Relaxed structures from a DFT study of an O vacancy in a stack of amorphous SiO2 between Pt(111) electrodes

They can include metastable forms and reference structures, such as a clean host or a free molecule. Learned potentials proposed many of the starting structures, and made any amorphous part.

A periodic cell (O75Pt75Si38), relaxed in r2SCAN:
188
Lattice="10.0476 0 0 0.3865 10.0402 0 0.9044 -0.2155 30.2441" pbc="T T T"
Pt 0.292 5.507 0.045
Pt 4.186 1.428 0.106
Pt 6.813 2.162 0.081
Pt 9.497 2.797 0.087
Pt 5.691 6.778 0.14
Pt 1.14 8.155 0.061
Pt 3.804 8.781 0.085
Pt 6.543 9.518 0.077
Pt 8.901 0.105 0.171
Pt 1.514 0.743 0.173
Pt 2.301 3.387 0.229
Pt 7.577 4.81 0.177
Pt 8.441 7.479 0.178
Pt 5.788 0.985 2.34
Pt 8.509 1.734 2.305
Pt 10.038 6.971 2.315
Pt 2.717 7.647 2.323
Pt 3.071 0.306 2.431
Pt 3.849 3.002 2.414
Pt 6.488 3.693 2.391
Pt 9.242 4.368 2.435
Pt 1.923 5.015 2.376
Pt 4.596 5.672 2.388
Pt 5.404 8.366 2.378
Pt 8.113 9.036 2.428
Pt 0.766 9.657 2.444
Pt 1.135 2.335 2.459
Pt 7.284 6.348 2.468
Pt 7.367 0.582 4.591
Pt 5.399 2.58 4.612
Pt 1.546 6.594 4.576
Pt 9.658 8.544 4.639
Pt 5.039 9.954 4.615
Pt 10.051 1.208 4.684
Pt 2.677 1.882 4.71
Pt 8.104 3.229 4.656
Pt 0.77 3.907 4.67
Pt 3.485 4.591 4.65
Pt 6.185 5.256 4.749
Pt 8.872 5.899 4.694
Pt 4.24 7.27 4.662
Pt 6.946 7.93 4.666
Pt 2.304 9.278 4.682
Pt 8.877 0.111 6.868
Pt 4.25 1.486 6.892
Pt 6.943 2.159 6.863
Pt 9.657 2.812 6.899
Pt 2.312 3.477 6.91
Pt 5.012 4.177 6.948
Pt 10.456 5.478 6.887
Pt 3.128 6.154 6.919
Pt 8.468 7.461 6.933
Pt 1.156 8.143 6.872
Pt 3.868 8.851 6.876
Pt 6.56 9.507 6.862
Pt 7.732 4.84 7.036
Pt 5.785 6.839 7.007
Pt 1.558 0.806 7.091
Pt 5.857 1.085 9.118
Pt 8.484 1.662 9.147
Pt 2.003 5.122 9.139
Pt 5.404 8.331 9.148
Pt 1.127 2.273 9.24
Pt 3.857 3.045 9.179
Pt 6.507 3.692 9.245
Pt 9.136 4.389 9.197
Pt 10.015 7.03 9.177
Pt 2.662 7.72 9.173
Pt 8.113 9.059 9.166
Pt 0.688 9.638 9.238
Pt 3.032 0.317 9.256
Pt 4.61 5.672 9.525
Pt 7.318 6.418 9.48
O 10.495 3.688 10.7
O 4.987 9.704 10.795
Si 5.917 6.244 11.331
O 5.344 7.472 12.232
Si 10.2 3.492 12.28
Si 5.21 9.099 12.293
O 6.53 5.184 12.395
O 9.719 1.993 12.646
O 9.078 4.554 12.758
O 6.638 9.599 12.909
O 1.59 3.676 13.023
O 3.922 9.551 13.171
Si 7.661 4.821 13.493
Si 9.847 1.29 14.102
O 3.762 4.966 14.13
O 8.579 0.276 14.199
O 1.251 0.579 14.208
Si 2.167 4.521 14.245
O 7.197 3.469 14.251
Si 7.394 9.887 14.317
O 1.156 5.755 14.439
Si 2.872 9.583 14.399
O 7.809 6.04 14.541
O 2.175 8.136 14.538
O 6.169 1.081 14.948
O 9.787 2.473 15.241
Si 1.19 7.118 15.298
O 7.316 8.555 15.252
Si 6.529 2.576 15.427
O 9.732 7.656 15.417
Si 8.184 7.222 15.584
O 2.477 3.75 15.686
Si 4.007 4.395 15.673
O 3.767 9.922 15.714
O 5.165 3.315 15.868
O 7.602 2.361 16.624
Si 9.163 2.8 16.716
O 4.159 5.615 16.717
O 1.775 6.839 16.772
O 7.907 6.684 17.091
O 9.103 4.355 17.212
Si 3.766 9.676 17.318
Si 3.19 6.647 17.521
O 3.932 8.085 17.643
O 1.895 0.131 17.781
O 10.028 1.959 17.777
O 6.545 4.614 18.041
Si 8.011 5.329 17.973
Si 0.595 0.671 18.52
O 5.49 2.224 18.545
Si 4.815 0.772 18.84
O 9.856 9.562 18.764
O 2.844 6.015 18.95
Si 5.922 3.644 19.195
O 8.391 5.624 19.541
O 5.983 -0.138 19.589
O 4.604 4.283 19.878
O 3.621 1.016 19.951
O 0.71 0.923 20.159
O 7.133 3.486 20.283
Si 3.375 5.257 20.267
Si 9.422 -0.024 20.356
O 8.135 0.926 20.663
O 2.152 4.423 20.932
Si 8.106 4.669 20.858
Si 6.672 0.328 21.015
O 3.891 6.391 21.276
O 9.562 4.229 21.416
O 9.837 8.802 21.428
Si 3.983 0.595 21.468
O 4.354 9.018 21.526
O 5.496 1.205 21.712
Si 0.967 4.579 22.038
O 7.237 5.281 22.089
O 7.409 9.274 22.154
Si 4.246 7.598 22.271
O 3.025 1.198 22.591
O 1.035 6.107 22.617
Si 8.813 8.682 22.706
O 5.683 7.255 22.897
O 8.369 7.226 23.249
O 1.248 3.615 23.323
Si 6.98 6.375 23.256
O 3.037 7.726 23.354
Si 1.902 6.693 23.87
O 9.581 9.419 23.936
Si 3.25 1.276 24.181
O 3.469 2.847 24.569
Si 2.2 3.879 24.62
O 2.677 5.43 24.553
O 4.396 0.215 24.669
O 6.67 5.815 24.763
O 1.883 0.842 24.922
O 10.958 7.41 24.922
Si 10.003 8.664 25.327
O 4.889 7.607 25.593
Si 4.857 9.204 25.933
O 1.383 3.675 26.004
O 8.605 8.297 26.012
Si 5.86 6.377 26.071
Si 1.763 0.302 26.446
O 10.821 9.515 26.44
O 6.256 9.491 26.7
O 5.053 5.192 26.825
O 3.491 9.48 26.787
O 6.831 6.983 27.224
Si 7.473 8.483 27.15
O 1.686 1.528 27.492
Si 1.803 3.149 27.479
O 3.365 3.554 27.729
Si 4.491 4.622 28.244
O 8.172 9.007 28.476
O 10.894 3.768 28.627
Pt 5.831 3.904 30.017
Pt 3.91 5.922 30.069

A periodic cell (O75Pt75Si38), relaxed in r2SCAN:
188
Lattice="10.0476 0 0 0.3865 10.0402 0 0.9044 -0.2155 30.2441" pbc="T T T"
Pt 6.703 2.411 0.03
Pt 9.399 3.045 0.022
Pt 1.034 8.355 0.028
Pt 1.382 0.953 0.127
Pt 4.032 1.671 0.07
Pt 7.453 5.048 0.136
Pt 10.264 5.71 0.096
Pt 8.4 7.714 0.087
Pt 3.677 8.983 0.085
Pt 6.384 9.821 0.084
Pt 8.753 0.362 0.163
Pt 2.102 3.636 0.175
Pt 5.486 6.923 0.176
Pt 5.616 1.187 2.292
Pt 8.317 1.955 2.284
Pt 6.305 3.917 2.329
Pt 9.803 7.245 2.304
Pt 2.537 7.844 2.301
Pt 2.907 0.51 2.391
Pt 0.95 2.551 2.395
Pt 3.667 3.214 2.364
Pt 9.057 4.6 2.388
Pt 1.735 5.241 2.363
Pt 4.417 5.88 2.377
Pt 7.11 6.57 2.436
Pt 5.229 8.557 2.394
Pt 7.921 9.255 2.404
Pt 0.598 9.877 2.395
Pt 4.46 0.109 4.599
Pt 7.154 0.784 4.582
Pt 9.84 1.424 4.615
Pt 2.491 2.088 4.64
Pt 5.218 2.775 4.557
Pt 7.909 3.438 4.602
Pt 0.573 4.108 4.627
Pt 3.297 4.784 4.604
Pt 1.352 6.803 4.551
Pt 9.468 8.772 4.618
Pt 2.123 9.477 4.633
Pt 6.009 5.445 4.73
Pt 8.695 6.106 4.675
Pt 4.058 7.449 4.67
Pt 6.764 8.119 4.664
Pt 8.686 0.288 6.829
Pt 4.064 1.675 6.839
Pt 6.751 2.347 6.83
Pt 0.995 8.314 6.836
Pt 6.378 9.677 6.849
Pt 1.333 0.998 6.942
Pt 9.465 3 6.85
Pt 2.134 3.66 6.863
Pt 4.842 4.361 6.916
Pt 10.298 5.656 6.866
Pt 2.969 6.32 6.912
Pt 8.303 7.633 6.92
Pt 3.692 9.017 6.853
Pt 7.571 5.013 7.009
Pt 5.613 7.012 7.026
Pt 2.886 0.478 9.108
Pt 5.66 1.212 9.101
Pt 8.312 1.805 9.098
Pt 3.702 3.205 9.136
Pt 1.879 5.284 9.123
Pt 9.882 7.182 9.149
Pt 7.977 9.208 9.136
Pt 0.979 2.404 9.15
Pt 6.36 3.815 9.216
Pt 9.004 4.523 9.172
Pt 2.528 7.887 9.169
Pt 5.251 8.525 9.182
Pt 10.611 9.802 9.168
Pt 7.19 6.566 9.447
Pt 4.504 5.818 9.553
O 10.398 3.743 10.671
O 5.185 9.664 10.915
Si 5.923 6.197 11.353
Si 10.242 3.486 12.262
O 6.612 5.108 12.344
O 5.398 7.388 12.321
Si 5.383 9.021 12.378
O 9.79 1.983 12.662
O 9.159 4.548 12.821
O 1.68 3.65 12.917
O 6.851 9.426 12.971
O 4.136 9.531 13.287
Si 7.71 4.789 13.495
O 3.931 4.828 14.024
Si 9.987 1.256 14.102
Si 2.312 4.471 14.131
O 8.754 0.202 14.236
O 1.416 0.593 14.162
O 7.27 3.433 14.26
O 1.367 5.756 14.301
Si 3.013 9.585 14.441
Si 7.571 9.803 14.367
O 7.807 6.019 14.538
O 2.279 8.156 14.56
O 6.309 1.009 14.917
Si 1.326 7.061 15.242
O 9.918 2.403 15.272
Si 6.631 2.501 15.42
O 9.845 7.52 15.372
O 7.481 8.524 15.371
O 2.572 3.713 15.591
Si 4.124 4.301 15.591
Si 8.294 7.139 15.605
O 3.833 9.924 15.804
O 5.244 3.197 15.863
O 7.704 2.279 16.617
O 4.296 5.55 16.6
Si 9.274 2.675 16.745
O 1.895 6.73 16.712
O 8.061 6.563 17.104
O 9.244 4.221 17.264
Si 3.315 6.532 17.448
Si 3.857 9.576 17.386
O 4.04 7.973 17.626
O 10.084 1.77 17.803
O 1.988 -0.018 17.905
O 6.668 4.5 18.027
Si 8.14 5.209 17.983
O 5.6 2.093 18.539
Si 0.675 0.533 18.615
O 2.976 5.83 18.846
Si 4.933 0.652 18.898
O 9.969 9.408 18.927
Si 6.049 3.515 19.171
O 8.504 5.503 19.554
O 6.5 9.804 19.659
O 4.746 4.164 19.871
O 3.758 0.921 20.027
O 0.814 0.844 20.247
O 7.265 3.334 20.248
Si 3.49 5.124 20.194
Si 9.555 -0.129 20.507
O 8.258 0.812 20.794
Si 8.241 4.504 20.838
O 2.269 4.289 20.853
Si 6.794 0.199 21.099
O 3.958 6.298 21.179
O 9.699 4.038 21.363
Si 4.116 0.456 21.53
O 9.985 8.731 21.622
O 4.475 8.88 21.558
O 5.621 1.07 21.803
Si 1.103 4.396 21.979
O 7.398 5.097 22.09
Si 4.346 7.431 22.24
O 7.512 9.122 22.228
O 1.137 5.908 22.607
O 3.172 1.011 22.684
O 5.785 7.041 22.829
Si 8.893 8.541 22.841
O 1.422 3.396 23.22
Si 7.072 6.177 23.243
O 8.438 7.065 23.329
O 3.156 7.504 23.346
Si 2.003 6.49 23.862
O 9.576 9.242 24.145
Si 3.427 1.09 24.268
O 3.571 2.669 24.638
Si 2.27 3.659 24.584
O 2.73 5.217 24.574
O 6.687 5.564 24.713
O 4.632 0.111 24.795
O 1.031 7.232 24.912
O 2.079 0.561 24.977
O 5.059 7.485 25.536
Si 10.15 8.445 25.456
O 1.335 3.37 25.868
Si 5.89 6.158 26.008
Si 5.074 9.043 26.008
O 8.857 7.984 26.281
Si 1.969 0.075 26.517
O 11.031 9.274 26.537
O 4.924 5.085 26.743
O 6.482 9.209 26.815
O 3.716 9.289 26.883
O 6.909 6.631 27.176
Si 7.6 8.095 27.273
Si 1.661 2.958 27.403
O 1.894 1.343 27.507
O 3.11 3.646 27.757
Si 4.296 4.676 28.192
O 10.498 3.411 28.336
O 8.081 8.407 28.777
Pt 3.763 6.113 29.947
Pt 5.671 4.084 29.978

A periodic cell (O76Pt75Si38), relaxed in r2SCAN:
189
Lattice="10.0476 0 0 0.3865 10.0402 0 0.9044 -0.2155 30.2441" pbc="T T T"
Pt 6.722 2.455 0.015
Pt 9.418 3.071 0.029
Pt 1.06 8.393 0.019
Pt 8.763 0.386 0.15
Pt 1.398 0.994 0.122
Pt 4.051 1.721 0.059
Pt 7.484 5.082 0.128
Pt 0.252 5.74 0.091
Pt 8.437 7.734 0.089
Pt 3.7 9.031 0.077
Pt 6.393 9.876 0.081
Pt 2.13 3.677 0.17
Pt 5.511 6.961 0.163
Pt 5.64 1.224 2.285
Pt 8.34 1.98 2.276
Pt 6.33 3.947 2.312
Pt 4.442 5.913 2.344
Pt 9.83 7.277 2.3
Pt 2.559 7.878 2.286
Pt 2.929 0.543 2.382
Pt 0.973 2.582 2.39
Pt 3.691 3.246 2.351
Pt 9.081 4.629 2.382
Pt 1.76 5.275 2.352
Pt 7.136 6.6 2.424
Pt 5.253 8.592 2.381
Pt 7.941 9.284 2.39
Pt 0.617 9.909 2.386
Pt 5.237 2.795 4.538
Pt 1.368 6.829 4.538
Pt 4.481 0.133 4.587
Pt 7.179 0.806 4.571
Pt 9.869 1.446 4.614
Pt 2.512 2.111 4.632
Pt 7.934 3.461 4.587
Pt 0.595 4.135 4.616
Pt 3.317 4.809 4.577
Pt 4.077 7.474 4.639
Pt 6.785 8.142 4.648
Pt 9.486 8.796 4.61
Pt 2.141 9.5 4.624
Pt 6.026 5.462 4.701
Pt 8.711 6.129 4.667
Pt 8.699 0.3 6.821
Pt 4.077 1.682 6.824
Pt 6.768 2.365 6.802
Pt 9.479 3.016 6.839
Pt 2.143 3.671 6.846
Pt 1 8.33 6.825
Pt 3.703 9.031 6.834
Pt 6.394 9.69 6.832
Pt 4.848 4.367 6.883
Pt 10.302 5.675 6.852
Pt 2.978 6.336 6.875
Pt 8.308 7.647 6.912
Pt 1.351 1.007 6.952
Pt 7.577 5.027 6.994
Pt 5.626 7.019 6.987
Pt 2.873 0.48 9.114
Pt 5.654 1.216 9.069
Pt 8.296 1.799 9.081
Pt 0.96 2.41 9.146
Pt 3.689 3.198 9.116
Pt 1.856 5.278 9.09
Pt 9.867 7.183 9.145
Pt 2.512 7.88 9.137
Pt 5.244 8.513 9.136
Pt 7.959 9.204 9.135
Pt 6.352 3.813 9.192
Pt 8.996 4.522 9.159
Pt 10.593 9.8 9.166
Pt 7.174 6.556 9.441
Pt 4.477 5.81 9.48
O 10.312 3.695 10.674
O 5.01 9.602 10.871
Si 5.863 6.131 11.307
Si 10.098 3.364 12.241
O 6.5 5.014 12.302
O 5.305 7.309 12.274
Si 5.223 8.94 12.322
O 9.569 1.873 12.585
O 9.034 4.436 12.82
O 1.539 3.405 12.916
O 6.66 9.399 12.935
O 3.959 9.415 13.215
Si 7.569 4.657 13.47
O 1.172 0.362 13.971
Si 9.797 1.123 14.009
O 3.795 4.614 14.009
Si 2.184 4.23 14.12
O 8.554 0.107 14.191
O 7.115 3.289 14.207
O 1.22 5.503 14.275
Si 2.775 9.39 14.297
Si 7.384 9.712 14.341
O 2.157 7.904 14.373
O 7.635 5.862 14.545
O 6.155 0.9 14.969
Si 1.175 6.871 15.11
O 9.717 7.414 15.12
O 9.832 2.252 15.202
O 7.326 8.392 15.289
Si 6.526 2.395 15.427
Si 8.193 7.043 15.503
O 2.458 3.49 15.586
Si 3.99 4.131 15.591
O 3.441 9.764 15.712
O 5.166 3.11 15.921
O 7.647 2.219 16.586
O 4.09 5.405 16.572
O 1.672 6.592 16.624
Si 9.224 2.593 16.679
O 8.146 6.555 17.045
O 9.244 4.156 17.155
Si 3.619 9.403 17.261
Si 3.084 6.385 17.385
O 3.791 7.823 17.532
O 4.596 0.052 17.77
O 10.043 1.721 17.763
Si 8.234 5.206 17.921
O 1.924 -0.083 18.03
O 6.731 4.582 18.023
Si 0.62 0.555 18.684
O 5.706 2.236 18.653
O 2.788 5.714 18.811
Si 5.124 0.804 19.076
O 9.878 9.512 19.12
Si 6.119 3.676 19.221
O 8.681 5.512 19.468
O 6.269 -0.046 19.888
O 4.823 4.368 19.883
O 3.854 1.031 20.084
Si 3.491 5.229 20.176
O 0.834 0.972 20.286
O 7.327 3.478 20.297
Si 9.572 0.046 20.674
Si 8.387 4.604 20.808
O 2.415 4.337 20.987
O 3.906 6.544 21.001
O 8.335 1.037 21.057
Si 6.863 0.429 21.348
O 9.818 4.074 21.332
Si 4.15 0.588 21.606
O 4.552 9.017 21.628
O 10.005 8.911 21.799
O 5.617 1.265 21.964
Si 1.178 4.439 22.03
O 7.614 5.279 22.056
Si 4.38 7.524 22.18
O 7.552 9.377 22.506
O 3.146 1.084 22.736
O 1.163 5.954 22.654
O 5.824 7.058 22.698
Si 8.932 8.715 23.032
Si 7.132 6.283 23.214
O 1.446 3.436 23.276
O 3.224 7.521 23.323
O 8.435 7.233 23.453
Si 2.068 6.538 23.881
Si 3.462 1.142 24.313
O 9.654 9.345 24.346
Si 2.308 3.707 24.626
O 2.78 5.26 24.6
O 6.677 5.605 24.635
O 3.609 2.717 24.691
O 4.695 0.178 24.8
O 1.136 7.304 24.948
O 2.143 0.581 25.054
O 5.111 7.551 25.498
Si 10.275 8.481 25.587
O 1.364 3.406 25.9
Si 5.913 6.198 25.949
Si 5.176 9.1 25.999
O 9.021 7.965 26.435
Si 2.089 0.112 26.603
O 4.939 5.149 26.708
O 11.183 9.268 26.676
O 6.612 9.224 26.761
O 3.865 9.364 26.94
O 6.968 6.63 27.095
Si 7.667 8.076 27.282
Si 1.705 3.005 27.432
O 1.987 1.398 27.564
O 3.141 3.721 27.764
Si 4.338 4.748 28.172
O 10.525 3.44 28.349
O 7.995 8.323 28.841
Pt 3.792 6.162 29.936
Pt 5.697 4.127 29.953

A periodic cell (O75Pt75Si38), relaxed in HSE06:
188
Lattice="10.0476 0 0 0.3865 10.0402 0 0.9044 -0.2155 30.2441" pbc="T T T"
Pt 9.38 3.11 0.009
Pt 1.05 8.427 0.04
Pt 4.062 1.736 0.072
Pt 10.266 5.755 0.112
Pt 8.421 7.786 0.137
Pt 3.677 8.998 0.139
Pt 6.428 9.878 0.1
Pt 8.791 0.451 0.179
Pt 1.428 1.005 0.177
Pt 2.112 3.678 0.199
Pt 7.435 5.101 0.152
Pt 5.478 6.974 0.238
Pt 5.68 1.25 2.231
Pt 8.346 2.047 2.242
Pt 6.285 3.978 2.285
Pt 9.818 7.316 2.301
Pt 2.585 7.9 2.314
Pt 2.953 0.552 2.411
Pt 0.953 2.595 2.439
Pt 3.659 3.241 2.358
Pt 9.063 4.694 2.389
Pt 1.738 5.307 2.36
Pt 4.429 5.941 2.395
Pt 5.299 8.625 2.437
Pt 7.962 9.317 2.445
Pt 0.612 9.911 2.421
Pt 7.13 6.621 2.492
Pt 7.168 0.839 4.545
Pt 5.232 2.833 4.482
Pt 7.94 3.503 4.54
Pt 1.404 6.862 4.512
Pt 4.515 0.18 4.567
Pt 9.82 1.426 4.632
Pt 2.482 2.105 4.647
Pt 0.579 4.142 4.616
Pt 3.284 4.802 4.556
Pt 9.476 8.778 4.647
Pt 2.155 9.527 4.63
Pt 6.011 5.464 4.742
Pt 8.724 6.16 4.697
Pt 4.102 7.484 4.713
Pt 6.775 8.134 4.722
Pt 6.768 2.396 6.731
Pt 8.66 0.279 6.815
Pt 4.059 1.704 6.779
Pt 9.464 3.021 6.823
Pt 2.113 3.644 6.84
Pt 10.335 5.673 6.817
Pt 1.031 8.329 6.804
Pt 3.724 9.051 6.834
Pt 6.372 9.699 6.813
Pt 4.835 4.372 6.869
Pt 2.999 6.328 6.884
Pt 8.301 7.617 6.943
Pt 1.3 1.008 6.967
Pt 7.599 5.017 7.011
Pt 5.624 7.015 7.07
Pt 5.633 1.205 9.015
Pt 8.277 1.787 9.044
Pt 2.867 0.449 9.066
Pt 0.942 2.405 9.132
Pt 3.707 3.221 9.072
Pt 1.902 5.303 9.055
Pt 9.879 7.159 9.118
Pt 7.972 9.205 9.118
Pt 6.342 3.771 9.175
Pt 8.995 4.505 9.153
Pt 2.504 7.893 9.154
Pt 5.255 8.54 9.208
Pt 10.583 9.775 9.161
Pt 7.18 6.548 9.431
Pt 4.524 5.819 9.51
O 10.35 3.696 10.638
O 5.11 9.574 10.935
Si 5.921 6.155 11.332
Si 10.229 3.449 12.234
O 6.617 5.06 12.306
O 5.38 7.311 12.325
Si 5.352 8.943 12.387
O 9.795 1.949 12.655
O 9.151 4.503 12.809
O 1.673 3.635 12.868
O 6.825 9.353 12.963
O 4.126 9.459 13.317
Si 7.699 4.747 13.471
O 3.927 4.785 13.994
Si 9.974 1.208 14.087
Si 2.309 4.439 14.089
O 8.743 0.15 14.193
O 1.404 0.548 14.152
O 7.251 3.396 14.237
O 1.375 5.727 14.273
Si 7.563 9.749 14.342
O 7.79 5.977 14.511
Si 2.996 9.545 14.455
O 2.257 8.124 14.587
O 6.31 0.964 14.881
Si 1.314 7.009 15.24
O 9.891 2.336 15.271
Si 6.615 2.456 15.389
O 9.832 7.451 15.37
O 7.484 8.477 15.358
O 2.561 3.672 15.542
Si 4.11 4.255 15.559
Si 8.278 7.083 15.59
O 5.226 3.148 15.83
O 3.802 9.904 15.819
O 7.674 2.238 16.595
O 4.277 5.501 16.57
Si 9.244 2.611 16.739
O 1.88 6.663 16.705
O 8.041 6.492 17.082
O 9.221 4.15 17.277
Si 3.306 6.482 17.429
Si 3.836 9.535 17.395
O 4.02 7.928 17.603
O 10.045 1.691 17.79
O 1.973 -0.066 17.927
O 6.651 4.454 18.047
Si 8.125 5.153 17.983
Si 0.653 0.479 18.621
O 5.585 2.061 18.575
O 2.983 5.783 18.829
Si 4.912 0.619 18.919
O 9.965 9.346 18.953
Si 6.034 3.485 19.202
O 8.496 5.466 19.547
O 6.474 9.764 19.675
O 4.736 4.141 19.9
O 3.741 0.891 20.046
O 0.787 0.815 20.243
Si 3.483 5.112 20.196
O 7.251 3.321 20.279
Si 9.928 9.876 20.52
O 8.242 0.775 20.781
Si 8.237 4.49 20.847
O 2.259 4.297 20.869
Si 6.782 0.172 21.103
O 3.943 6.309 21.154
O 9.696 4.031 21.37
Si 4.117 0.446 21.547
O 4.468 8.874 21.589
O 9.971 8.722 21.659
O 5.622 1.059 21.798
Si 1.093 4.395 21.992
O 7.415 5.099 22.103
Si 4.334 7.415 22.239
O 7.502 9.119 22.25
O 1.115 5.903 22.625
O 3.203 1.018 22.712
O 5.769 7.009 22.819
Si 8.877 8.543 22.874
O 1.418 3.398 23.232
Si 7.062 6.17 23.254
O 3.147 7.479 23.345
O 8.414 7.073 23.365
Si 1.983 6.49 23.873
O 9.558 9.247 24.176
Si 3.469 1.123 24.29
O 3.584 2.705 24.64
Si 2.262 3.666 24.594
O 2.702 5.225 24.596
O 6.667 5.566 24.723
O 4.682 0.17 24.84
O 11.07 7.249 24.919
O 2.126 0.587 24.997
O 5.107 7.54 25.542
Si 10.167 8.47 25.482
O 1.337 3.364 25.879
Si 5.902 6.195 26.019
Si 5.117 9.088 26.037
O 8.901 8.041 26.36
Si 2.009 0.104 26.533
O 11.079 9.296 26.535
O 4.916 5.163 26.78
O 6.513 9.235 26.864
O 3.755 9.323 26.905
O 6.947 6.65 27.166
Si 7.622 8.113 27.32
Si 1.677 2.979 27.417
O 1.921 1.367 27.525
O 3.116 3.689 27.754
Si 4.285 4.72 28.213
O 10.521 3.437 28.349
O 8.038 8.368 28.857
Pt 5.664 4.145 29.99
Pt 3.757 6.137 29.984
Pt 7.605 2.255 30.196

A periodic cell (O75Pt75Si38), relaxed in HSE06:
188
Lattice="10.0476 0 0 0.3865 10.0402 0 0.9044 -0.2155 30.2441" pbc="T T T"
Pt 8.453 7.673 0.038
Pt 4.154 1.556 0.117
Pt 9.432 2.907 0.101
Pt 6.504 9.746 0.148
Pt 8.879 0.282 0.158
Pt 1.485 0.836 0.224
Pt 7.481 4.925 0.17
Pt 3.761 8.841 0.156
Pt 2.268 3.47 0.257
Pt 5.545 6.818 0.257
Pt 9.951 7.03 2.074
Pt 5.797 1.083 2.298
Pt 8.491 1.835 2.276
Pt 6.426 3.803 2.342
Pt 1.839 5.103 2.338
Pt 2.663 7.72 2.308
Pt 3.798 3.077 2.415
Pt 9.188 4.474 2.406
Pt 4.517 5.77 2.434
Pt 8.094 9.096 2.42
Pt 0.736 9.681 2.435
Pt 3.072 0.385 2.467
Pt 1.106 2.387 2.498
Pt 7.239 6.45 2.465
Pt 5.388 8.459 2.457
Pt 7.364 0.62 4.547
Pt 5.382 2.665 4.533
Pt 1.51 6.662 4.479
Pt 4.671 0.008 4.614
Pt 8.091 3.29 4.601
Pt 0.727 3.946 4.642
Pt 3.411 4.648 4.614
Pt 8.853 5.955 4.63
Pt 9.636 8.543 4.576
Pt 10.014 1.199 4.682
Pt 2.638 1.928 4.721
Pt 4.203 7.327 4.719
Pt 6.907 7.949 4.693
Pt 2.314 9.342 4.685
Pt 6.135 5.303 4.765
Pt 8.862 0.113 6.838
Pt 4.231 1.543 6.833
Pt 6.946 2.202 6.761
Pt 10.447 5.499 6.801
Pt 1.161 8.171 6.801
Pt 6.536 9.527 6.819
Pt 9.646 2.82 6.863
Pt 2.263 3.493 6.88
Pt 4.988 4.213 6.913
Pt 3.112 6.184 6.894
Pt 8.455 7.465 6.879
Pt 3.871 8.907 6.883
Pt 7.737 4.861 7.009
Pt 1.554 0.832 7.129
Pt 5.766 6.869 7.051
Pt 5.843 1.101 9.014
Pt 8.449 1.677 9.099
Pt 3.867 3.08 9.11
Pt 9.114 4.398 9.148
Pt 1.995 5.153 9.071
Pt 9.992 7.045 9.093
Pt 8.1 9.085 9.107
Pt 1.096 2.297 9.221
Pt 6.492 3.667 9.222
Pt 2.622 7.737 9.157
Pt 5.394 8.346 9.169
Pt 0.65 9.633 9.212
Pt 3.021 0.312 9.254
Pt 7.292 6.416 9.433
Pt 4.602 5.687 9.481
O 10.456 3.674 10.65
O 4.879 9.627 10.782
Si 5.906 6.228 11.291
Si 10.2 3.475 12.235
O 5.321 7.429 12.218
O 6.542 5.167 12.339
Si 5.179 9.052 12.277
O 9.74 1.978 12.627
O 9.08 4.526 12.733
O 6.626 9.548 12.859
O 1.597 3.678 12.958
O 3.944 9.522 13.215
Si 7.658 4.802 13.447
O 8.581 0.234 14.125
Si 9.849 1.25 14.068
O 3.782 4.933 14.078
O 1.253 0.545 14.183
O 7.185 3.458 14.214
Si 2.184 4.509 14.181
Si 7.398 9.848 14.256
O 1.189 5.75 14.384
Si 2.879 9.57 14.424
O 7.806 6.021 14.491
O 2.191 8.123 14.569
O 6.181 1.054 14.873
O 9.776 2.397 15.237
O 7.335 8.528 15.213
Si 1.199 7.086 15.281
Si 6.521 2.544 15.372
O 9.739 7.612 15.394
Si 8.189 7.186 15.545
O 2.481 3.732 15.62
Si 4.011 4.365 15.62
O 3.348 -0.109 15.76
O 5.158 3.276 15.825
O 7.575 2.32 16.581
Si 9.141 2.719 16.702
O 4.16 5.587 16.662
O 1.768 6.778 16.754
O 7.923 6.617 17.046
O 9.107 4.272 17.203
Si 3.756 9.645 17.358
Si 3.191 6.598 17.488
O 3.913 8.045 17.633
O 9.964 1.845 17.77
O 1.9 0.099 17.858
Si 8.031 5.273 17.944
O 6.56 4.575 18.041
Si 10.629 0.62 18.572
O 5.5 2.188 18.574
Si 4.819 0.745 18.899
O 2.859 5.936 18.905
O 9.897 9.478 18.888
Si 5.946 3.613 19.203
O 8.439 5.575 19.504
O 6.381 9.882 19.645
O 4.639 4.264 19.893
O 3.651 1.02 20.03
O 0.711 0.938 20.198
Si 3.396 5.229 20.243
O 7.165 3.464 20.282
Si 9.461 -0.042 20.456
O 8.16 0.896 20.714
Si 8.158 4.639 20.83
O 2.189 4.402 20.938
Si 6.702 0.299 21.063
O 3.891 6.404 21.212
O 9.607 4.19 21.4
Si 4.035 0.578 21.534
O 9.893 8.839 21.587
O 4.374 9.005 21.554
O 5.546 1.186 21.766
Si 1.003 4.537 22.041
O 7.315 5.289 22.053
Si 4.26 7.565 22.248
O 7.441 9.261 22.217
O 1.048 6.058 22.637
O 3.145 1.142 22.725
O 5.702 7.209 22.842
Si 8.823 8.681 22.824
Si 6.99 6.34 23.233
O 1.296 3.568 23.319
O 8.357 7.22 23.337
O 3.071 7.655 23.349
Si 1.924 6.648 23.877
O 9.537 9.395 24.101
Si 3.395 1.265 24.306
O 3.514 2.854 24.637
Si 2.211 3.839 24.64
O 2.674 5.391 24.583
O 6.599 5.725 24.696
O 4.586 0.29 24.874
O 11.003 7.389 24.927
O 2.037 0.78 25.022
Si 10.089 8.625 25.436
O 4.994 7.654 25.612
O 1.357 3.62 26
Si 5.848 6.316 26.019
Si 5.011 9.215 26.087
O 8.779 8.222 26.254
Si 1.888 0.275 26.549
O 10.973 9.448 26.512
O 4.95 5.221 26.794
O 6.409 9.345 26.922
O 3.642 9.505 26.934
O 6.916 6.765 27.142
Si 7.565 8.234 27.297
O 1.706 1.528 27.55
Si 1.784 3.151 27.493
O 3.331 3.577 27.724
Si 4.416 4.681 28.235
O 10.885 3.811 28.634
O 8.106 8.411 28.801
Pt 5.747 4.004 30.012
Pt 3.797 5.989 30.029
Pt 7.674 2.091 30.233
Pt 11.143 5.353 30.159
Pt 2.044 8.099 30.212
